Relaxed structures from a DFT study of an interstitial O2 molecule in amorphous In-Ga-Zn oxide (In:Ga:Zn = 4:2:3)

They can include metastable forms and reference structures, such as a clean host or a free molecule. Learned potentials proposed many of the starting structures, and made any amorphous part.

A periodic cell (Ga16In32O98Zn24, net moment 2 μB), relaxed in r2SCAN:
170
Lattice="13.0016 0 0 0 13.0016 0 0 0 13.0016" pbc="T T T"
In 5.18 1.88 0.179
O 7.864 8.651 0.191
In 7.545 10.714 0.251
Zn 9.663 4.247 0.648
O 9.696 6.205 0.611
O 1.451 12.558 0.584
O 12.387 1.708 0.778
O 3.279 2.406 0.804
O 4.546 7.9 0.827
O 11.155 11.909 0.915
Ga 2.241 3.883 1.037
O 5.765 5.032 1
Ga 4.262 9.691 1.166
O 2.902 5.542 1.267
O 12.575 7.125 1.281
Zn 1.485 6.897 1.425
O 5.715 10.764 1.432
Zn 12.702 12.893 1.422
O 10.63 9.344 1.496
Ga 4.522 6.258 1.659
O 6.044 0.996 1.77
In 8.878 7.728 1.834
In 8.076 1.005 1.978
O 8.197 11.738 2.012
Ga 12.56 2.989 2.068
O 8.39 3.219 2.083
O 11.054 4.047 2.082
O 2.909 10.291 2.221
Zn 2.077 12.016 2.327
Zn 5.103 12.422 2.294
Ga 11.962 8.383 2.413
Zn 9.973 11.036 2.439
O 1.139 3.773 2.495
In 6.858 4.491 2.799
O 7.504 6.522 2.843
O 3.411 0.13 3.076
Zn 11.052 5.613 3.299
O 2.008 7.429 3.272
O 8.606 9.313 3.344
O 0.348 12.356 3.334
O 9.54 0.889 3.408
O 10.617 7.482 3.363
O 0.011 9.493 3.424
O 4.795 6.262 3.456
Zn 1.993 9.286 3.542
Zn 3.897 1.941 3.691
In 10.083 2.872 3.733
O 5.435 3.096 3.74
O 12.294 2.354 3.833
In 7.199 10.759 3.821
O 5.641 12.066 4.126
Ga 12.487 11.003 4.329
O 10.666 11.162 4.277
O 9.63 4.765 4.411
O 12.618 5.516 4.437
Zn 0.564 0.934 4.535
In 6.429 7.197 4.503
O 2.162 2.301 4.696
In 0.84 3.888 4.662
O 6.064 9.241 4.694
In 3.194 6.687 4.75
In 9.793 8.669 4.931
O 6.834 4.855 5.006
In 3.662 12.204 5.03
O 2.892 10.188 5.16
In 9.915 12.953 5.285
O 4.505 1.123 5.535
Ga 5.961 3.237 5.511
O 7.975 11.993 5.475
Zn 6.341 0.146 5.687
Ga 8.493 5.264 5.736
O 10.073 2.144 5.785
O 2.203 5.191 5.76
O 8.33 7.171 5.772
In 12.936 6.792 5.933
O 1.831 0.008 5.995
O 12.081 0.327 5.974
O 4.79 7.275 6.017
O 11.489 8.232 6.109
O 12.97 10.68 6.13
In 4.817 9.502 6.342
O 1.581 7.928 6.398
O 6.949 1.899 6.452
O 0.033 3.174 6.647
Ga 1.813 9.779 6.641
In 2.852 1.784 6.652
O 10.71 5.722 6.694
O 9.36 9.75 6.717
Ga 11.668 2.001 6.782
O 4.945 11.632 6.769
O 4.929 3.554 7.003
Zn 3.417 4.69 7.144
Ga 0.46 12.327 7.075
O 10.921 4.629 7.182
O 8.411 4.339 7.302
Zn 8.472 11.373 7.347
O 9.435 0.06 7.479
In 8.756 2.243 7.503
In 8.235 8.219 7.676
In 11.504 9.581 7.673
Zn 5.397 7.06 7.912
O 6.223 9.006 7.858
O 3.276 9.168 7.851
O 0.077 6.066 7.969
O 1.591 11.052 7.981
O 2.388 3.197 8.135
O 3.798 0.966 8.441
Ga 4.786 12.422 8.415
O 12.921 0.33 8.514
O 10.708 2.264 8.461
In 0.579 4.095 8.507
O 3.823 6.118 8.47
O 7.146 6.678 8.527
In 1.901 7.321 8.534
In 5.697 2.317 8.578
O 9.975 8.248 8.924
O 6.34 0.278 8.953
In 10.853 0.183 9.128
O 12.861 8.498 9.072
O 11.053 11.047 9.084
O 8.058 10.609 9.217
In 8.062 5.074 9.328
O 7.627 2.929 9.414
In 11.496 6.809 9.378
Ga 2.622 10.308 9.379
O 10.078 5.342 9.616
O 4.387 11.087 9.663
Zn 2.917 2.093 9.825
In 6.131 9.816 9.796
O 1.866 5.399 9.932
O 4.436 3.338 10.006
Ga 3.679 5.017 10.015
Zn 10.711 3.619 10.104
O 12.596 3.577 10.202
O 2.356 8.588 10.213
Zn 7.589 12.387 10.153
Zn 0.675 12.8 10.222
In 9.812 9.872 10.306
O 9.137 0.477 10.431
O 1.717 11.311 10.667
O 1.632 1.403 11.023
O 5.63 8.261 10.986
O 11.885 0.496 11.117
O 12.4 6.56 11.247
O 7.363 5.665 11.329
In 0.358 8.545 11.271
In 8.235 2.248 11.38
O 4.402 5.72 11.546
O 6.566 11.263 11.457
O 11.041 8.783 11.649
Zn 1.02 5.565 11.699
Zn 4.61 11.608 11.697
In 12.895 2.342 11.82
In 3.71 7.862 11.805
O 9.96 3.265 11.914
Zn 7.14 7.465 11.932
O 4.275 0.4 12.086
O 6.436 3.057 12.112
O 9.537 10.967 12.105
Ga 5.95 4.847 12.16
In 10.237 0.004 12.324
O 1.773 7.32 12.462
O 3.593 10.098 12.459
Zn 1.762 10.918 12.565
Zn 2.502 0.895 12.716
O 0.96 3.956 12.711
Zn 11.226 6.9 12.76
O 0.095 9.978 12.764
O 8.491 0.873 12.973
Ga 11.242 10.169 12.955

A periodic cell (Ga16In32O98Zn24, net moment 2 μB), relaxed in HSE06:
170
Lattice="13.0016 0 0 0 13.0016 0 0 0 13.0016" pbc="T T T"
In 5.175 1.877 0.188
O 7.848 8.645 0.216
In 7.529 10.697 0.259
O 9.698 6.223 0.627
O 1.461 12.557 0.585
Zn 9.65 4.264 0.666
O 12.416 1.729 0.779
O 3.281 2.423 0.789
O 4.527 7.906 0.815
O 11.162 11.915 0.886
Ga 2.23 3.885 1.045
O 5.777 5.05 0.987
Ga 4.241 9.698 1.15
O 2.899 5.54 1.276
O 12.593 7.172 1.277
Zn 1.497 6.914 1.426
O 5.685 10.778 1.386
Zn 12.707 12.901 1.407
O 10.634 9.359 1.497
Ga 4.522 6.261 1.632
O 6.064 0.997 1.757
In 8.871 7.726 1.843
In 8.083 1.024 1.965
O 8.188 11.722 2.007
Ga 12.555 2.998 2.081
O 8.369 3.24 2.099
O 11.046 4.049 2.103
O 2.891 10.28 2.208
Zn 2.088 12.021 2.327
Zn 5.139 12.421 2.31
Ga 11.954 8.398 2.421
Zn 9.983 11.06 2.422
O 1.137 3.772 2.509
In 6.829 4.495 2.802
O 7.521 6.514 2.864
O 3.432 0.109 3.097
Zn 11.055 5.606 3.347
O 2.037 7.433 3.29
O 0.355 12.359 3.329
O 9.507 0.918 3.415
O 4.825 6.263 3.424
O 10.622 7.478 3.36
O 8.614 9.295 3.372
O 0.005 9.498 3.435
Zn 1.992 9.29 3.553
Zn 3.877 1.932 3.717
In 10.076 2.88 3.744
O 5.41 3.096 3.745
O 12.287 2.366 3.84
In 7.239 10.761 3.859
O 5.665 12.05 4.138
Ga 12.486 11.016 4.329
O 10.678 11.223 4.25
Zn 0.552 0.928 4.542
O 9.652 4.752 4.465
O 12.623 5.514 4.492
In 6.435 7.217 4.487
O 2.138 2.285 4.719
In 0.834 3.88 4.682
In 3.233 6.639 4.714
O 6.085 9.248 4.71
In 9.779 8.608 4.945
O 6.824 4.83 4.991
In 3.681 12.198 5.04
O 2.899 10.192 5.169
In 9.918 12.968 5.276
O 4.496 1.119 5.55
Ga 5.958 3.214 5.509
O 8.002 11.99 5.479
Zn 6.354 0.137 5.693
O 2.244 5.171 5.731
Ga 8.458 5.243 5.736
O 10.082 2.127 5.786
O 8.314 7.151 5.779
O 12.092 0.328 5.969
In 12.95 6.809 5.955
O 4.795 7.277 5.986
O 1.847 12.984 6.019
O 11.489 8.225 6.109
O 12.958 10.678 6.126
In 4.833 9.504 6.346
O 6.967 1.889 6.429
O 1.567 7.934 6.462
In 2.839 1.756 6.661
O 0.035 3.157 6.663
O 9.354 9.712 6.709
Ga 1.833 9.777 6.652
Ga 11.671 1.985 6.789
O 10.65 5.781 6.831
O 4.961 11.635 6.773
O 4.955 3.546 7.015
O 10.931 4.649 7.059
Zn 3.426 4.667 7.146
Ga 0.454 12.309 7.072
O 8.396 4.325 7.303
Zn 8.515 11.357 7.347
O 9.447 0.061 7.475
In 8.76 2.246 7.491
In 8.227 8.203 7.681
In 11.501 9.566 7.671
O 3.305 9.196 7.842
Zn 5.396 7.047 7.885
O 6.23 8.993 7.861
O 0.071 6.053 7.976
O 1.553 11.018 7.994
O 2.38 3.188 8.12
O 3.8 0.965 8.441
Ga 4.796 12.431 8.414
O 12.897 0.304 8.506
O 10.7 2.261 8.453
In 0.578 4.088 8.506
O 3.815 6.117 8.458
O 7.144 6.657 8.509
In 1.891 7.306 8.544
In 5.701 2.325 8.589
O 9.956 8.244 8.928
O 6.334 0.297 8.959
In 10.842 0.183 9.127
O 12.825 8.481 9.084
O 11.024 11.039 9.056
O 8.053 10.6 9.22
In 8.064 5.07 9.322
O 7.624 2.933 9.42
In 11.477 6.812 9.396
Ga 2.631 10.316 9.373
O 10.076 5.338 9.59
O 4.406 11.089 9.651
Zn 2.919 2.099 9.816
In 6.131 9.816 9.787
O 1.872 5.399 9.921
O 4.432 3.35 9.991
Ga 3.684 5.028 10.01
Zn 10.716 3.628 10.115
Zn 7.586 12.381 10.148
O 12.601 3.562 10.197
O 2.341 8.591 10.19
Zn 0.671 12.816 10.216
In 9.814 9.87 10.296
O 9.13 0.48 10.435
O 1.767 11.359 10.65
O 1.633 1.417 11.024
O 5.624 8.28 10.986
O 11.872 0.513 11.114
O 12.393 6.561 11.25
O 7.348 5.669 11.315
In 0.349 8.525 11.261
In 8.234 2.256 11.384
O 4.408 5.729 11.535
O 6.577 11.25 11.459
O 11.011 8.771 11.648
Zn 1.02 5.565 11.688
Zn 4.622 11.601 11.696
In 12.909 2.347 11.822
In 3.706 7.878 11.793
O 9.923 3.304 11.907
Zn 7.122 7.468 11.938
O 4.287 0.389 12.114
O 6.423 3.046 12.114
Ga 5.95 4.84 12.149
O 9.539 10.961 12.091
In 10.231 12.99 12.305
O 1.781 7.325 12.443
O 3.579 10.09 12.442
Zn 1.75 10.931 12.538
Zn 2.511 0.894 12.71
O 0.959 3.963 12.714
O 0.074 9.998 12.682
Zn 11.226 6.925 12.776
Ga 11.229 10.162 12.94
O 8.533 0.904 12.98

A periodic cell (Ga16In32O98Zn24, charge -1, net moment 1 μB), relaxed in r2SCAN:
170
Lattice="13.0016 0 0 0 13.0016 0 0 0 13.0016" pbc="T T T"
In 5.181 1.897 0.172
O 7.856 8.651 0.202
In 7.535 10.7 0.294
O 9.684 6.211 0.644
O 1.443 12.564 0.613
Zn 9.694 4.263 0.673
O 12.393 1.719 0.832
O 3.281 2.422 0.801
O 4.491 7.914 0.909
O 5.764 5.039 1.04
O 11.13 11.936 0.951
Ga 2.246 3.889 1.085
Ga 4.258 9.707 1.223
O 2.889 5.557 1.295
O 12.573 7.172 1.317
Zn 1.491 6.951 1.44
Zn 12.69 12.894 1.448
O 10.615 9.367 1.504
O 5.722 10.759 1.522
Ga 4.52 6.261 1.703
O 6.024 1.034 1.795
In 8.835 7.737 1.851
In 8.059 1.024 2.007
O 8.185 11.755 2.043
Ga 12.578 3.004 2.117
O 8.395 3.246 2.126
O 11.085 4.077 2.096
O 2.926 10.356 2.278
Zn 5.102 12.452 2.322
Zn 2.073 12.07 2.364
Ga 11.928 8.413 2.457
Zn 9.954 11.037 2.478
O 1.178 3.74 2.564
In 6.854 4.511 2.855
O 7.475 6.542 2.879
O 3.417 0.162 3.127
O 2.079 7.487 3.249
Zn 11.111 5.649 3.312
O 9.53 0.923 3.426
O 10.583 7.499 3.382
O 8.63 9.347 3.396
O 0.023 9.566 3.369
O 0.345 12.402 3.368
O 4.802 6.171 3.503
Zn 1.986 9.327 3.566
Zn 3.906 1.959 3.775
In 10.07 2.915 3.751
O 5.438 3.119 3.815
In 7.165 10.742 3.818
O 12.282 2.398 3.886
O 5.656 12.091 4.158
Ga 12.478 11.026 4.332
O 10.665 11.223 4.309
O 12.702 5.609 4.437
O 9.745 4.806 4.467
Zn 0.556 0.958 4.583
In 6.404 7.162 4.571
In 0.826 3.912 4.726
In 3.158 6.651 4.741
O 6.03 9.229 4.699
O 2.129 2.288 4.782
In 9.726 8.63 5.017
O 6.974 4.806 5.082
In 3.681 12.189 5.061
O 2.874 10.182 5.206
In 9.914 12.987 5.299
O 8.002 11.931 5.509
O 4.521 1.108 5.578
Ga 6.032 3.245 5.566
Zn 6.367 0.121 5.738
O 10.051 2.146 5.791
O 2.25 5.151 5.79
Ga 8.65 5.3 5.835
O 8.246 7.202 5.758
O 11.606 8.465 5.923
O 12.137 0.415 6.03
O 4.71 7.283 6.019
In 12.737 6.757 6.073
O 12.964 10.76 6.13
O 1.881 12.963 6.069
In 4.822 9.499 6.373
O 6.993 1.874 6.461
O 1.453 7.906 6.489
In 2.882 1.738 6.701
O 12.92 3.337 6.69
Ga 1.795 9.74 6.672
Ga 11.633 2.084 6.782
O 10.492 6.178 6.787
O 4.976 11.632 6.808
O 9.393 9.58 6.989
O 4.972 3.533 7.056
Ga 0.477 12.346 7.12
Zn 3.438 4.635 7.168
O 8.71 4.317 7.376
Zn 8.488 11.342 7.352
O 9.489 0.053 7.473
In 8.768 2.221 7.545
In 11.582 9.679 7.614
O 10.146 6.955 7.815
In 8.107 8.058 7.801
Zn 5.287 7.05 7.925
O 6.163 8.922 7.906
O 3.27 9.154 7.858
O 0.112 6.028 8.054
O 1.458 10.934 8.058
O 2.381 3.156 8.155
O 6.994 6.334 8.198
O 3.745 0.904 8.494
O 10.729 2.261 8.494
O 3.764 6.066 8.512
In 1.938 7.271 8.528
Ga 4.808 12.402 8.473
O 12.921 0.273 8.594
In 0.591 4.046 8.572
In 5.682 2.341 8.661
O 6.284 0.361 9.041
O 12.519 8.47 9.118
O 10.966 10.991 9.123
In 10.848 0.157 9.159
O 7.966 10.918 9.163
In 8.07 5.072 9.331
O 7.632 2.931 9.432
Ga 2.638 10.302 9.398
In 11.577 6.6 9.476
O 4.433 11.027 9.673
In 6.301 9.766 9.847
Zn 2.9 2.045 9.865
O 10.044 5.317 9.88
O 1.851 5.35 10.017
O 8.326 8.35 9.956
O 4.394 3.309 10.062
Zn 10.674 3.532 10.109
Ga 3.661 4.994 10.092
O 2.212 8.588 10.18
Zn 7.553 12.499 10.233
O 12.561 3.617 10.258
In 9.647 9.893 10.345
Zn 0.674 12.8 10.31
O 9.15 0.549 10.463
O 1.836 11.383 10.702
O 5.579 8.257 11
O 1.597 1.436 11.081
O 11.883 0.503 11.161
O 7.369 5.66 11.291
In 0.276 8.57 11.269
In 8.231 2.301 11.426
O 12.431 6.564 11.353
O 6.576 11.282 11.515
O 4.389 5.72 11.599
Zn 7.402 7.577 11.633
O 10.993 8.79 11.652
Zn 4.604 11.589 11.67
Zn 1.068 5.599 11.8
In 3.723 7.89 11.847
In 12.859 2.377 11.878
O 10.017 3.202 11.986
O 4.272 0.384 12.12
O 6.433 3.105 12.136
O 9.529 11.015 12.132
Ga 5.983 4.924 12.203
In 10.219 0.049 12.364
O 1.781 7.385 12.489
O 3.589 10.103 12.509
Zn 1.766 10.923 12.591
Zn 2.501 0.897 12.746
O 0.05 10.06 12.697
O 0.928 3.98 12.792
Zn 11.193 6.954 12.806
O 8.449 0.893 12.998
Ga 11.196 10.198 12.95

A periodic cell (Ga16In32O98Zn24, charge -1, net moment 1 μB), relaxed in HSE06:
170
Lattice="13.0016 0 0 0 13.0016 0 0 0 13.0016" pbc="T T T"
O 8.484 0.913 0.005
In 5.179 1.893 0.19
O 7.853 8.646 0.22
In 7.519 10.682 0.302
O 1.454 12.559 0.616
Zn 9.688 4.282 0.683
O 9.698 6.231 0.656
O 12.432 1.744 0.831
O 3.285 2.436 0.791
O 4.485 7.918 0.903
O 11.138 11.95 0.926
O 5.785 5.049 1.031
Ga 2.241 3.894 1.086
Ga 4.24 9.711 1.212
O 2.898 5.555 1.299
O 12.597 7.217 1.317
Zn 1.512 6.969 1.435
Zn 12.697 12.907 1.433
O 10.626 9.39 1.522
O 5.696 10.77 1.482
Ga 4.532 6.26 1.676
O 6.044 1.035 1.793
In 8.836 7.736 1.856
In 8.066 1.038 1.998
O 8.174 11.739 2.044
Ga 12.578 3.018 2.125
O 8.379 3.258 2.141
O 11.08 4.079 2.112
O 2.902 10.338 2.264
Zn 5.131 12.45 2.336
Zn 2.08 12.069 2.369
Ga 11.927 8.425 2.47
Zn 9.965 11.068 2.466
O 1.178 3.752 2.569
In 6.839 4.514 2.864
O 7.495 6.536 2.89
O 3.432 0.141 3.145
O 2.113 7.483 3.262
O 9.503 0.945 3.432
Zn 11.112 5.643 3.355
O 10.588 7.496 3.38
O 8.633 9.327 3.425
O 0.016 9.562 3.406
O 0.349 12.403 3.367
O 4.842 6.173 3.472
Zn 1.985 9.321 3.579
Zn 3.89 1.95 3.798
In 10.063 2.92 3.751
O 5.418 3.122 3.823
O 12.279 2.415 3.887
In 7.204 10.747 3.857
O 5.669 12.069 4.169
Ga 12.476 11.04 4.341
O 10.676 11.285 4.288
O 9.743 4.792 4.488
O 12.708 5.612 4.479
Zn 0.539 0.959 4.584
In 6.421 7.187 4.55
In 0.823 3.914 4.738
In 3.207 6.602 4.699
O 6.05 9.238 4.716
O 2.108 2.284 4.802
In 9.716 8.579 5.025
O 6.966 4.788 5.069
In 3.693 12.181 5.07
O 2.879 10.183 5.215
In 9.909 0.005 5.296
O 8.02 11.935 5.51
O 4.508 1.097 5.59
Ga 6.035 3.229 5.564
Zn 6.372 0.115 5.737
O 10.054 2.147 5.787
O 2.287 5.139 5.763
Ga 8.623 5.277 5.835
O 8.236 7.18 5.769
O 11.584 8.451 5.938
O 12.147 0.436 6.035
O 4.721 7.282 5.985
In 12.749 6.777 6.092
O 12.931 10.767 6.145
O 1.884 12.943 6.075
O 7.011 1.863 6.434
In 4.834 9.496 6.377
O 1.43 7.924 6.544
In 2.866 1.707 6.705
O 12.902 3.359 6.701
Ga 1.819 9.739 6.686
Ga 11.627 2.094 6.786
O 10.491 6.167 6.796
O 4.976 11.625 6.812
O 9.379 9.558 6.979
O 4.995 3.518 7.066
Ga 0.471 12.34 7.118
Zn 3.442 4.601 7.167
O 8.664 4.301 7.373
Zn 8.514 11.337 7.358
O 9.492 0.064 7.464
In 8.766 2.225 7.532
In 11.555 9.688 7.607
O 10.144 6.936 7.785
In 8.101 8.06 7.812
Zn 5.306 7.021 7.881
O 6.163 8.91 7.904
O 3.291 9.156 7.855
O 2.357 3.143 8.132
O 0.115 6.048 8.072
O 1.466 10.93 8.05
O 7.013 6.346 8.233
O 3.729 0.893 8.489
O 10.717 2.26 8.489
O 3.778 6.051 8.495
In 1.976 7.254 8.521
Ga 4.798 12.403 8.471
O 12.895 0.24 8.595
In 0.588 4.063 8.568
In 5.683 2.344 8.673
O 6.262 0.372 9.045
O 12.407 8.497 9.142
O 10.911 11.001 9.1
In 10.833 0.166 9.155
O 7.943 10.91 9.155
In 8.079 5.056 9.331
O 7.625 2.926 9.44
Ga 2.634 10.303 9.397
In 11.563 6.611 9.48
O 4.432 11.027 9.669
Zn 2.887 2.047 9.845
O 10.053 5.315 9.842
In 6.293 9.764 9.837
O 4.382 3.308 10.042
O 1.869 5.348 9.998
O 8.332 8.366 9.956
Zn 10.686 3.54 10.126
Ga 3.675 4.997 10.086
O 2.172 8.586 10.145
O 12.577 3.592 10.248
Zn 7.543 12.489 10.218
Zn 0.659 12.8 10.313
In 9.651 9.892 10.352
O 9.137 0.548 10.466
O 1.832 11.385 10.691
O 5.572 8.274 11.003
O 1.604 1.429 11.084
O 11.867 0.526 11.161
In 0.261 8.57 11.25
O 7.368 5.655 11.283
O 12.435 6.577 11.343
In 8.227 2.3 11.432
O 6.587 11.265 11.518
O 4.407 5.719 11.586
Zn 7.401 7.579 11.625
O 10.973 8.789 11.672
Zn 4.62 11.577 11.678
Zn 1.075 5.609 11.779
In 3.73 7.896 11.849
In 12.888 2.379 11.877
O 9.976 3.236 11.979
O 6.419 3.088 12.136
O 9.529 11.011 12.13
O 4.29 0.366 12.164
Ga 5.993 4.913 12.197
In 10.211 0.033 12.343
O 1.798 7.39 12.468
O 3.577 10.091 12.497
Zn 1.757 10.925 12.579
Zn 2.514 0.892 12.746
O 0.038 10.063 12.652
O 0.944 3.989 12.78
Zn 11.209 6.982 12.822
Ga 11.193 10.196 12.953

A periodic cell (Ga16In32O98Zn24, charge -2), relaxed in r2SCAN:
170
Lattice="13.0016 0 0 0 13.0016 0 0 0 13.0016" pbc="T T T"
O 8.434 0.882 0.005
In 5.182 1.886 0.18
O 7.846 8.651 0.21
In 7.534 10.702 0.3
O 9.681 6.206 0.623
O 1.44 12.547 0.61
Zn 9.713 4.26 0.677
O 12.402 1.699 0.848
O 3.273 2.432 0.75
O 4.479 7.906 0.911
O 11.133 11.927 0.947
Ga 2.237 3.891 1.07
O 5.753 5.037 1.061
Ga 4.255 9.701 1.22
O 2.885 5.555 1.283
O 12.559 7.154 1.305
Zn 1.481 6.946 1.42
O 10.609 9.359 1.488
O 5.714 10.766 1.502
Zn 12.69 12.874 1.47
Ga 4.507 6.262 1.729
O 6.02 1.05 1.823
In 8.839 7.731 1.845
In 8.059 1.032 2.02
Ga 12.591 2.993 2.124
O 8.409 3.259 2.135
O 11.104 4.076 2.098
O 8.179 11.761 2.051
O 2.946 10.38 2.284
Zn 5.101 12.449 2.323
Ga 11.923 8.408 2.442
Zn 2.087 12.094 2.368
Zn 9.946 11.022 2.481
O 1.193 3.726 2.564
In 6.869 4.522 2.869
O 7.464 6.558 2.87
O 3.428 0.186 3.134
O 2.128 7.506 3.201
Zn 11.172 5.65 3.31
O 0.028 9.583 3.314
O 9.538 0.946 3.425
O 10.578 7.485 3.359
O 8.647 9.361 3.389
O 0.356 12.398 3.375
O 4.787 6.164 3.528
Zn 1.983 9.337 3.547
Zn 3.95 1.968 3.825
In 10.079 2.933 3.764
In 7.168 10.734 3.838
O 12.294 2.404 3.898
O 5.487 3.127 3.871
O 5.641 12.07 4.158
Ga 12.483 11.005 4.339
O 10.682 11.266 4.285
O 12.769 5.651 4.426
O 9.828 4.822 4.504
Zn 0.561 0.959 4.589
In 6.405 7.126 4.601
In 0.847 3.927 4.735
O 6.032 9.208 4.701
O 2.144 2.296 4.782
In 3.122 6.676 4.758
In 9.712 8.598 5.016
O 7.069 4.844 5.083
In 3.669 12.175 5.066
O 2.869 10.167 5.199
In 9.925 12.998 5.296
O 7.992 11.977 5.485
O 4.513 1.081 5.605
Ga 6.123 3.319 5.609
Zn 6.356 0.149 5.712
O 10.057 2.155 5.798
O 2.31 5.113 5.778
O 8.236 7.217 5.769
O 11.636 8.596 5.796
Ga 8.792 5.353 5.913
O 12.133 0.414 6.038
O 4.701 7.268 6.035
In 12.576 6.772 6.093
O 12.998 10.766 6.126
O 1.867 12.976 6.055
O 1.396 7.888 6.444
In 4.813 9.48 6.373
O 7.002 1.874 6.468
In 2.869 1.736 6.704
O 12.94 3.323 6.694
Ga 1.758 9.724 6.652
Ga 11.64 2.083 6.789
O 10.525 6.23 6.772
O 4.956 11.608 6.811
O 9.343 9.65 6.929
O 5.03 3.567 7.083
Ga 0.482 12.335 7.12
Zn 3.476 4.64 7.176
Zn 8.452 11.371 7.335
O 8.612 4.283 7.386
O 9.484 0.058 7.474
In 8.773 2.213 7.557
In 11.493 9.608 7.601
O 10.208 7.228 7.829
In 8.149 8.064 7.811
O 3.243 9.108 7.84
Zn 5.29 7.057 7.949
O 6.173 8.924 7.898
O 0.116 6.019 8.05
O 1.528 10.964 8.03
O 2.397 3.16 8.155
O 7.002 6.368 8.246
O 3.733 0.895 8.497
O 10.736 2.246 8.499
O 3.756 6.074 8.528
In 1.906 7.278 8.492
Ga 4.792 12.391 8.467
O 12.918 0.252 8.598
In 0.601 4.051 8.576
In 5.687 2.335 8.669
O 6.267 0.352 9.045
O 12.573 8.467 9.08
O 10.958 10.967 9.114
In 10.846 0.138 9.157
O 7.955 10.939 9.153
In 8.069 5.06 9.333
In 11.508 6.596 9.398
Ga 2.64 10.279 9.386
O 7.628 2.91 9.465
O 4.428 11.011 9.67
In 6.309 9.752 9.841
Zn 2.892 2.049 9.861
O 10.03 5.272 9.9
O 1.846 5.31 10.025
O 8.275 8.394 9.988
O 4.395 3.301 10.073
Zn 10.689 3.515 10.122
Ga 3.657 4.988 10.098
O 2.222 8.569 10.174
Zn 7.543 12.505 10.237
O 12.576 3.565 10.252
Zn 0.676 12.779 10.308
In 9.622 9.915 10.35
O 9.152 0.541 10.472
O 1.82 11.349 10.696
O 5.557 8.261 11.009
O 1.602 1.415 11.081
O 11.885 0.479 11.166
In 0.258 8.561 11.22
O 7.358 5.656 11.307
O 12.393 6.561 11.29
In 8.239 2.303 11.443
O 6.579 11.274 11.514
O 4.384 5.71 11.607
Zn 7.374 7.573 11.645
O 10.978 8.798 11.629
Zn 4.607 11.558 11.67
Zn 1.015 5.586 11.774
In 3.7 7.874 11.844
In 12.86 2.351 11.887
O 10.046 3.157 12.017
O 9.52 11.021 12.142
O 4.283 0.348 12.156
O 6.439 3.103 12.163
Ga 5.975 4.921 12.224
In 10.217 0.053 12.374
O 1.751 7.364 12.469
O 3.575 10.087 12.511
Zn 1.754 10.903 12.589
Zn 2.504 0.876 12.742
O 0.044 10.031 12.683
O 0.892 3.98 12.802
Zn 11.183 6.947 12.767
Ga 11.195 10.192 12.94
